Relaxed structures from a DFT study of the Σ5 (210)[001] symmetric tilt grain boundary in bcc W

They can include metastable forms and reference structures, such as a clean host or a free molecule. Learned potentials proposed many of the starting structures, and made any amorphous part.

The cleaved cell (W146), relaxed in r2SCAN:
146
Lattice="12.676 0 0 0 7.0861 0 0 0 39.4684" pbc="T T F"
W 2.311 4.89 6.934
W 11.901 4.893 6.935
W 0.768 2.864 7.547
W 7.111 2.748 7.603
W 3.866 2.877 7.565
W 10.349 2.877 7.567
W 2.369 0.747 8.183
W 11.845 0.747 8.187
W 5.527 0.805 8.177
W 8.691 0.803 8.18
W 0.768 5.672 8.822
W 3.938 5.68 8.809
W 10.276 5.68 8.814
W 7.108 5.754 8.893
W 5.527 3.576 9.531
W 8.689 3.574 9.534
W 2.353 3.542 9.595
W 11.861 3.543 9.598
W 0.769 1.398 10.276
W 3.946 1.422 10.262
W 7.109 1.433 10.282
W 10.269 1.422 10.268
W 5.53 6.383 10.95
W 2.364 6.377 10.991
W 8.687 6.382 10.953
W 11.849 6.377 10.996
W 0.768 4.273 11.708
W 3.946 4.266 11.681
W 7.109 4.26 11.684
W 10.269 4.267 11.69
W 2.347 2.136 12.401
W 5.522 2.139 12.378
W 8.697 2.14 12.383
W 11.865 2.138 12.405
W 0.766 0.017 13.125
W 3.929 0.013 13.091
W 7.111 0.009 13.08
W 10.286 0.015 13.104
W 2.349 4.98 13.834
W 5.522 4.986 13.807
W 8.696 4.987 13.816
W 11.863 4.981 13.841
W 0.768 2.856 14.524
W 3.937 2.856 14.481
W 7.11 2.857 14.466
W 10.278 2.857 14.502
W 2.342 0.713 15.231
W 5.521 0.71 15.192
W 8.703 0.713 15.208
W 11.864 0.718 15.25
W 3.939 5.697 15.95
W 7.11 5.696 15.937
W 0.767 5.714 16.001
W 10.279 5.706 15.97
W 5.537 3.548 16.585
W 2.37 3.559 16.611
W 8.675 3.56 16.598
W 11.854 3.561 16.62
W 3.957 1.41 17.235
W 7.11 1.399 17.191
W 10.228 1.429 17.316
W 0.78 1.455 17.413
W 5.509 6.376 18.167
W 8.72 6.402 18.212
W 2.324 6.441 18.256
W 11.882 6.481 18.283
W 0.792 4.147 18.681
W 3.969 4.187 18.659
W 7.107 4.219 18.657
W 10.26 4.182 18.665
W 5.672 1.766 19.407
W 8.247 1.747 19.568
W 3.168 1.678 19.718
W 10.762 1.746 19.86
W 0.662 1.762 20.022
W 5.533 4.149 20.751
W 2.357 4.187 20.771
W 8.745 4.184 20.768
W 11.898 4.22 20.774
W 7.122 6.482 21.148
W 4.002 6.439 21.174
W 10.286 6.406 21.218
W 0.82 6.38 21.265
W 5.544 1.457 22.016
W 8.777 1.432 22.112
W 2.371 1.416 22.198
W 11.896 1.403 22.238
W 0.792 3.552 22.846
W 3.957 3.567 22.824
W 7.148 3.562 22.806
W 10.329 3.565 22.835
W 5.56 5.719 23.429
W 2.391 5.705 23.48
W 8.724 5.71 23.459
W 11.894 5.7 23.492
W 0.807 0.717 24.24
W 3.986 0.72 24.197
W 7.139 0.724 24.18
W 10.301 0.718 24.219
W 5.559 2.862 24.907
W 8.726 2.861 24.926
W 2.389 2.863 24.951
W 11.896 2.866 24.967
W 0.806 4.992 25.618
W 3.977 4.99 25.603
W 7.14 4.985 25.582
W 10.307 4.992 25.613
W 2.395 0.022 26.341
W 5.562 0.022 26.307
W 8.717 0.022 26.321
W 11.895 0.021 26.351
W 3.979 2.141 27.035
W 7.14 2.147 27.027
W 10.305 2.142 27.041
W 0.806 2.152 27.06
W 2.386 4.277 27.745
W 5.556 4.274 27.725
W 8.725 4.275 27.732
W 11.9 4.276 27.752
W 7.139 6.386 28.408
W 0.805 6.389 28.467
W 3.966 6.388 28.458
W 10.318 6.389 28.466
W 2.384 1.437 29.174
W 5.556 1.412 29.164
W 8.725 1.412 29.168
W 11.902 1.437 29.18
W 7.141 3.545 29.827
W 3.974 3.557 29.845
W 10.311 3.555 29.849
W 0.806 3.6 29.891
W 2.374 5.719 30.605
W 5.562 5.687 30.597
W 8.722 5.687 30.598
W 11.911 5.718 30.608
W 7.143 0.746 31.249
W 0.802 0.828 31.246
W 3.944 0.776 31.27
W 10.34 0.775 31.279
W 2.447 2.908 31.878
W 5.579 2.877 31.905
W 8.705 2.876 31.908
W 11.838 2.907 31.881
W 7.141 4.809 32.534
W 4.055 4.946 32.486
W 10.23 4.945 32.489

The cleaved cell (W146), relaxed in r2SCAN:
146
Lattice="12.676 0 0 0 7.0861 0 0 0 39.4684" pbc="T T F"
W 0.777 2.652 6.725
W 3.861 2.791 6.772
W 10.377 2.792 6.775
W 2.342 0.718 7.351
W 5.477 0.748 7.375
W 11.894 0.718 7.359
W 8.761 0.751 7.378
W 0.779 5.675 8.002
W 3.974 5.705 7.976
W 10.262 5.704 7.98
W 7.12 5.76 8.013
W 2.359 3.533 8.665
W 11.876 3.534 8.67
W 5.55 3.564 8.65
W 8.689 3.565 8.654
W 0.779 1.388 9.433
W 3.947 1.4 9.407
W 7.119 1.448 9.365
W 10.289 1.4 9.413
W 2.364 6.346 10.095
W 11.871 6.346 10.101
W 5.54 6.371 10.083
W 8.7 6.371 10.088
W 3.957 4.241 10.788
W 7.121 4.24 10.785
W 10.28 4.242 10.799
W 0.779 4.241 10.852
W 2.362 2.12 11.525
W 5.538 2.121 11.507
W 8.703 2.122 11.513
W 11.871 2.122 11.531
W 7.123 0 12.193
W 3.94 7.074 12.217
W 10.296 7.076 12.233
W 0.776 7.081 12.25
W 5.535 4.97 12.922
W 8.705 4.972 12.934
W 2.359 4.968 12.951
W 11.875 4.969 12.959
W 3.949 2.844 13.601
W 7.12 2.845 13.59
W 10.288 2.845 13.625
W 0.779 2.839 13.653
W 5.533 0.695 14.31
W 8.713 0.699 14.329
W 2.352 0.698 14.356
W 11.874 0.704 14.377
W 0.777 5.699 15.123
W 3.951 5.684 15.072
W 7.121 5.683 15.054
W 10.289 5.693 15.096
W 2.382 3.548 15.735
W 5.545 3.535 15.703
W 8.686 3.547 15.718
W 11.866 3.549 15.745
W 7.121 1.386 16.318
W 3.968 1.397 16.351
W 10.237 1.42 16.444
W 0.794 1.443 16.538
W 5.521 6.364 17.278
W 8.731 6.397 17.327
W 2.335 6.432 17.381
W 11.891 6.479 17.413
W 0.804 4.14 17.803
W 3.984 4.185 17.781
W 7.117 4.215 17.777
W 10.267 4.176 17.789
W 5.66 1.771 18.516
W 8.233 1.737 18.705
W 3.153 1.68 18.828
W 10.751 1.752 18.994
W 0.652 1.762 19.148
W 5.549 4.145 19.876
W 2.367 4.185 19.896
W 8.752 4.178 19.889
W 11.906 4.223 19.899
W 4.014 6.436 20.303
W 7.131 6.474 20.277
W 0.829 6.374 20.391
W 10.295 6.401 20.352
W 5.563 1.457 21.127
W 8.783 1.429 21.243
W 2.384 1.41 21.315
W 11.901 1.394 21.361
W 3.971 3.56 21.945
W 7.159 3.563 21.94
W 0.802 3.545 21.968
W 10.337 3.557 21.96
W 5.572 5.719 22.549
W 2.403 5.698 22.599
W 8.732 5.708 22.581
W 11.904 5.694 22.618
W 3.998 0.714 23.324
W 7.15 0.719 23.308
W 10.31 0.713 23.35
W 0.818 0.711 23.36
W 5.573 2.862 24.029
W 2.401 2.859 24.072
W 8.734 2.861 24.057
W 11.904 2.859 24.088
W 0.817 4.988 24.738
W 3.99 4.981 24.725
W 7.152 4.985 24.728
W 10.316 4.985 24.738
W 5.574 0.022 25.438
W 8.726 0.017 25.447
W 2.412 0.015 25.454
W 11.901 0.017 25.473
W 0.818 2.147 26.172
W 3.992 2.139 26.159
W 7.152 2.139 26.166
W 10.31 2.145 26.17
W 2.406 4.275 26.869
W 5.571 4.271 26.856
W 8.734 4.279 26.866
W 11.9 4.266 26.87
W 0.824 6.394 27.571
W 3.996 6.391 27.561
W 7.144 6.392 27.588
W 10.31 6.403 27.571
W 2.411 1.421 28.29
W 5.56 1.432 28.315
W 8.73 1.43 28.295
W 11.911 1.42 28.317
W 3.97 3.564 28.938
W 0.825 3.555 28.995
W 7.15 3.552 28.964
W 10.341 3.555 28.967
W 2.403 5.708 29.713
W 5.549 5.675 29.733
W 8.748 5.689 29.706
W 11.911 5.685 29.669
W 10.335 0.711 30.44
W 3.981 0.771 30.363
W 0.803 0.722 30.452
W 7.15 0.686 30.565
W 2.413 2.908 31.031
W 5.559 2.921 31.101
W 8.746 2.889 31.096
W 11.91 2.929 31.078
W 3.912 4.896 31.658
W 0.78 5.012 31.698
W 7.221 4.973 31.659
W 10.366 5.019 31.707
W 11.906 7.012 32.306
W 7.147 1.972 32.744
